Relaxed structures from a DFT study of SiHI2 adsorbed on Si-terminated C49-TiSi2(021) (axes a < c < b)

They can include metastable forms and reference structures, such as a clean host or a free molecule. Learned potentials proposed many of the starting structures, and made any amorphous part.

A slab (HI2Si61Ti30), relaxed in rev-vdW-DF2 with the first 50 atoms held:
94
Lattice="11.7086 0 0 -1.6479 11.592 0 0 0 25" pbc="T T F"
Si 1.822 2.099 6
Si 10.859 4.418 6
Si 8.188 6.736 6
Si 5.517 9.055 6
Si 2.845 11.373 6
Si 8.806 2.053 6.371
Si 6.135 4.371 6.371
Si 3.464 6.689 6.371
Si 0.793 9.008 6.371
Si 9.83 11.326 6.371
Ti 7.108 0.096 7.026
Ti 4.437 2.414 7.026
Ti 1.766 4.732 7.026
Ti -0.906 7.051 7.026
Ti 8.132 9.369 7.026
Ti 11.299 2.226 7.299
Ti 8.627 4.544 7.299
Ti 5.956 6.863 7.299
Ti 3.285 9.181 7.299
Ti 0.614 11.499 7.299
Si 9.6 0.269 7.954
Si 6.929 2.587 7.954
Si 4.258 4.906 7.954
Si 1.586 7.224 7.954
Si -1.085 9.543 7.954
Si 4.876 0.222 8.325
Si 2.205 2.541 8.325
Si -0.466 4.859 8.325
Si 8.571 7.177 8.325
Si 5.9 9.496 8.325
Si 0.732 0.844 9.162
Si 9.77 3.162 9.162
Si 7.098 5.481 9.162
Si 4.427 7.799 9.162
Si 1.756 10.117 9.162
Si 7.717 0.797 9.533
Si 5.045 3.115 9.533
Si 2.374 5.434 9.533
Si -0.297 7.752 9.533
Si 8.74 10.07 9.533
Ti 3.347 1.158 10.188
Ti 0.676 3.477 10.188
Ti 9.713 5.795 10.188
Ti 7.042 8.114 10.188
Ti 4.371 10.432 10.188
Ti 10.209 0.97 10.46
Ti 7.538 3.289 10.46
Ti 4.866 5.607 10.46
Ti 2.195 7.926 10.46
Ti -0.476 10.244 10.46
Si 5.836 1.333 11.127
Si 3.156 3.666 11.139
Si 0.532 5.97 11.133
Si 9.549 8.293 11.132
Si 6.859 10.625 11.12
Si 1.145 1.302 11.503
Si 10.151 3.591 11.479
Si 7.478 5.895 11.46
Si 4.798 8.246 11.481
Si 2.145 10.592 11.485
Si 8.688 1.915 12.316
Si 5.99 4.221 12.301
Si 0.692 8.876 12.328
Si 9.727 11.194 12.314
Si 3.429 6.648 12.565
Si 3.922 1.81 12.772
Si 1.218 4.144 12.812
Si 10.378 6.407 12.788
Si 7.619 8.85 12.77
Si 4.942 11.125 12.792
Ti 11.249 2.122 13.318
Ti 8.536 4.453 13.29
Ti 5.977 6.789 13.282
Ti 3.215 9.233 13.32
Ti 0.557 11.418 13.333
Ti 6.454 2.06 13.611
Ti 3.748 4.314 13.604
Ti 10.168 9.005 13.6
Ti 7.486 11.337 13.596
Ti 1.127 6.678 13.667
Si 8.386 6.944 14.02
Si 4.783 0.168 14.348
Si 2.084 2.342 14.271
Si 10.925 4.508 14.39
Si 5.848 9.467 14.412
Si 8.889 2.16 14.635
Si 6.166 4.489 14.609
Si 0.954 9.109 14.639
Si 9.903 11.43 14.625
Si 4.33 7.667 14.969
Si -0.141 6.235 15.825
I 2.689 5.427 15.948
I 9.346 7.934 16.281
H -0.052 5.976 17.299

A slab (HI2Si61Ti30), relaxed in rev-vdW-DF2 with the first 50 atoms held:
94
Lattice="11.7086 0 0 -1.6479 11.592 0 0 0 25" pbc="T T F"
Si 1.822 2.099 6
Si 10.859 4.418 6
Si 8.188 6.736 6
Si 5.517 9.055 6
Si 2.845 11.373 6
Si 8.806 2.053 6.371
Si 6.135 4.371 6.371
Si 3.464 6.689 6.371
Si 0.793 9.008 6.371
Si 9.83 11.326 6.371
Ti 7.108 0.096 7.026
Ti 4.437 2.414 7.026
Ti 1.766 4.732 7.026
Ti -0.906 7.051 7.026
Ti 8.132 9.369 7.026
Ti 11.299 2.226 7.299
Ti 8.627 4.544 7.299
Ti 5.956 6.863 7.299
Ti 3.285 9.181 7.299
Ti 0.614 11.499 7.299
Si 9.6 0.269 7.954
Si 6.929 2.587 7.954
Si 4.258 4.906 7.954
Si 1.586 7.224 7.954
Si -1.085 9.543 7.954
Si 4.876 0.222 8.325
Si 2.205 2.541 8.325
Si -0.466 4.859 8.325
Si 8.571 7.177 8.325
Si 5.9 9.496 8.325
Si 0.732 0.844 9.162
Si 9.77 3.162 9.162
Si 7.098 5.481 9.162
Si 4.427 7.799 9.162
Si 1.756 10.117 9.162
Si 7.717 0.797 9.533
Si 5.045 3.115 9.533
Si 2.374 5.434 9.533
Si -0.297 7.752 9.533
Si 8.74 10.07 9.533
Ti 3.347 1.158 10.188
Ti 0.676 3.477 10.188
Ti 9.713 5.795 10.188
Ti 7.042 8.114 10.188
Ti 4.371 10.432 10.188
Ti 10.209 0.97 10.46
Ti 7.538 3.289 10.46
Ti 4.866 5.607 10.46
Ti 2.195 7.926 10.46
Ti -0.476 10.244 10.46
Si 5.844 1.335 11.13
Si 3.171 3.656 11.138
Si 9.54 8.291 11.138
Si 6.866 10.61 11.13
Si 0.506 5.98 11.156
Si 1.148 1.314 11.505
Si 10.151 3.601 11.483
Si 7.506 5.958 11.505
Si 4.837 8.276 11.509
Si 2.171 10.59 11.509
Si 8.7 1.93 12.329
Si 6.026 4.26 12.318
Si 3.366 6.58 12.326
Si 0.698 8.895 12.326
Si 9.735 11.203 12.318
Si 3.939 1.817 12.793
Si 7.611 8.792 12.793
Si 4.95 11.1 12.802
Si 1.266 4.147 12.857
Si 10.294 6.474 12.858
Ti 11.258 2.135 13.312
Ti 8.543 4.491 13.312
Ti 5.914 6.809 13.325
Ti 3.243 9.133 13.338
Ti 0.567 11.45 13.324
Ti 6.464 2.047 13.61
Ti 3.79 4.361 13.616
Ti 10.15 9.003 13.616
Ti 7.483 11.325 13.61
Ti 1.148 6.72 13.666
Si 2.143 2.394 14.34
Si 10.997 4.576 14.268
Si 8.435 7.096 14.34
Si 4.804 0.128 14.365
Si 5.817 9.411 14.365
Si 8.902 2.162 14.647
Si 6.218 4.46 14.633
Si 3.606 6.793 14.632
Si 0.876 9.163 14.632
Si 9.907 11.421 14.633
H 1.146 6.719 15.644
Si 0.175 5.598 16.138
I 1.639 4.251 17.601
I 10.342 6.856 17.6

A slab (HI2Si61Ti30), relaxed in rev-vdW-DF2 with the first 50 atoms held:
94
Lattice="11.7086 0 0 -1.6479 11.592 0 0 0 25" pbc="T T F"
Si 1.822 2.099 6
Si 10.859 4.418 6
Si 8.188 6.736 6
Si 5.517 9.055 6
Si 2.845 11.373 6
Si 8.806 2.053 6.371
Si 6.135 4.371 6.371
Si 3.464 6.689 6.371
Si 0.793 9.008 6.371
Si 9.83 11.326 6.371
Ti 7.108 0.096 7.026
Ti 4.437 2.414 7.026
Ti 1.766 4.732 7.026
Ti -0.906 7.051 7.026
Ti 8.132 9.369 7.026
Ti 11.299 2.226 7.299
Ti 8.627 4.544 7.299
Ti 5.956 6.863 7.299
Ti 3.285 9.181 7.299
Ti 0.614 11.499 7.299
Si 9.6 0.269 7.954
Si 6.929 2.587 7.954
Si 4.258 4.906 7.954
Si 1.586 7.224 7.954
Si -1.085 9.543 7.954
Si 4.876 0.222 8.325
Si 2.205 2.541 8.325
Si -0.466 4.859 8.325
Si 8.571 7.177 8.325
Si 5.9 9.496 8.325
Si 0.732 0.844 9.162
Si 9.77 3.162 9.162
Si 7.098 5.481 9.162
Si 4.427 7.799 9.162
Si 1.756 10.117 9.162
Si 7.717 0.797 9.533
Si 5.045 3.115 9.533
Si 2.374 5.434 9.533
Si -0.297 7.752 9.533
Si 8.74 10.07 9.533
Ti 3.347 1.158 10.188
Ti 0.676 3.477 10.188
Ti 9.713 5.795 10.188
Ti 7.042 8.114 10.188
Ti 4.371 10.432 10.188
Ti 10.209 0.97 10.46
Ti 7.538 3.289 10.46
Ti 4.866 5.607 10.46
Ti 2.195 7.926 10.46
Ti -0.476 10.244 10.46
Si 5.849 1.336 11.135
Si 3.173 3.655 11.144
Si 0.5 5.98 11.133
Si 9.539 8.294 11.135
Si 6.867 10.612 11.135
Si 1.12 1.29 11.486
Si 10.176 3.638 11.507
Si 7.516 5.963 11.512
Si 4.845 8.28 11.514
Si 2.169 10.587 11.51
Si 8.701 1.944 12.323
Si 6.05 4.266 12.314
Si 3.373 6.588 12.32
Si 0.699 8.888 12.326
Si 9.727 11.206 12.321
Si 3.955 1.818 12.841
Si 1.244 4.166 12.826
Si 10.287 6.465 12.814
Si 7.623 8.784 12.807
Si 4.951 11.093 12.816
Ti 11.228 2.172 13.306
Ti 8.578 4.49 13.332
Ti 5.915 6.815 13.335
Ti 3.238 9.122 13.337
Ti 0.566 11.426 13.317
Ti 6.456 2.049 13.62
Ti 3.811 4.387 13.572
Ti 1.118 6.677 13.619
Ti 10.157 9.011 13.621
Ti 7.494 11.324 13.617
Si 2.027 2.343 14.238
Si 4.795 0.099 14.37
Si -0.576 4.762 14.362
Si 8.483 7.094 14.366
Si 5.832 9.399 14.368
Si 8.892 2.144 14.639
Si 6.219 4.471 14.626
Si 3.549 6.776 14.638
Si 0.873 9.103 14.642
Si 9.923 11.437 14.657
Si 2.015 2.803 16.537
H 1.394 4.108 16.906
I 0.53 1.072 17.61
I 4.194 2.691 17.705

A slab (HI2Si61Ti30), relaxed in rev-vdW-DF2 with the first 50 atoms held:
94
Lattice="11.7086 0 0 -1.6479 11.592 0 0 0 25" pbc="T T F"
Si 1.822 2.099 6
Si 10.859 4.418 6
Si 8.188 6.736 6
Si 5.517 9.055 6
Si 2.845 11.373 6
Si 8.806 2.053 6.371
Si 6.135 4.371 6.371
Si 3.464 6.689 6.371
Si 0.793 9.008 6.371
Si 9.83 11.326 6.371
Ti 7.108 0.096 7.026
Ti 4.437 2.414 7.026
Ti 1.766 4.732 7.026
Ti -0.906 7.051 7.026
Ti 8.132 9.369 7.026
Ti 11.299 2.226 7.299
Ti 8.627 4.544 7.299
Ti 5.956 6.863 7.299
Ti 3.285 9.181 7.299
Ti 0.614 11.499 7.299
Si 9.6 0.269 7.954
Si 6.929 2.587 7.954
Si 4.258 4.906 7.954
Si 1.586 7.224 7.954
Si -1.085 9.543 7.954
Si 4.876 0.222 8.325
Si 2.205 2.541 8.325
Si -0.466 4.859 8.325
Si 8.571 7.177 8.325
Si 5.9 9.496 8.325
Si 0.732 0.844 9.162
Si 9.77 3.162 9.162
Si 7.098 5.481 9.162
Si 4.427 7.799 9.162
Si 1.756 10.117 9.162
Si 7.717 0.797 9.533
Si 5.045 3.115 9.533
Si 2.374 5.434 9.533
Si -0.297 7.752 9.533
Si 8.74 10.07 9.533
Ti 3.347 1.158 10.188
Ti 0.676 3.477 10.188
Ti 9.713 5.795 10.188
Ti 7.042 8.114 10.188
Ti 4.371 10.432 10.188
Ti 10.209 0.97 10.46
Ti 7.538 3.289 10.46
Ti 4.866 5.607 10.46
Ti 2.195 7.926 10.46
Ti -0.476 10.244 10.46
Si 5.839 1.343 11.13
Si 3.197 3.65 11.123
Si 0.504 5.986 11.134
Si 9.53 8.305 11.125
Si 6.861 10.607 11.128
Si 1.139 1.301 11.502
Si 10.16 3.577 11.463
Si 7.474 5.923 11.475
Si 4.806 8.268 11.492
Si 2.162 10.587 11.493
Si 8.676 1.913 12.309
Si 0.695 8.884 12.317
Si 9.722 11.199 12.312
Si 3.358 6.547 12.393
Si 6.081 4.322 12.548
Si 1.305 4.134 12.747
Si 3.909 1.785 12.779
Si 10.289 6.521 12.781
Si 7.62 8.81 12.793
Si 4.952 11.1 12.777
Ti 11.246 2.132 13.317
Ti 8.646 4.473 13.262
Ti 5.914 6.912 13.308
Ti 3.223 9.159 13.307
Ti 0.556 11.41 13.313
Ti 6.426 2.006 13.615
Ti 3.744 4.278 13.648
Ti 1.11 6.691 13.609
Ti 10.161 9.014 13.596
Ti 7.482 11.341 13.607
Si 11.041 4.605 14.054
Si 4.761 0.043 14.282
Si 2.026 2.355 14.277
Si 8.494 7.127 14.405
Si 5.817 9.453 14.351
Si 8.847 2.185 14.617
Si 0.874 9.118 14.628
Si 9.896 11.406 14.631
Si 3.734 7.017 14.735
Si 6.944 5.273 14.921
Si 2.717 5.198 15.722
I 5.293 3.164 15.926
I 0.043 5.725 16.321
H 2.966 5.183 17.198
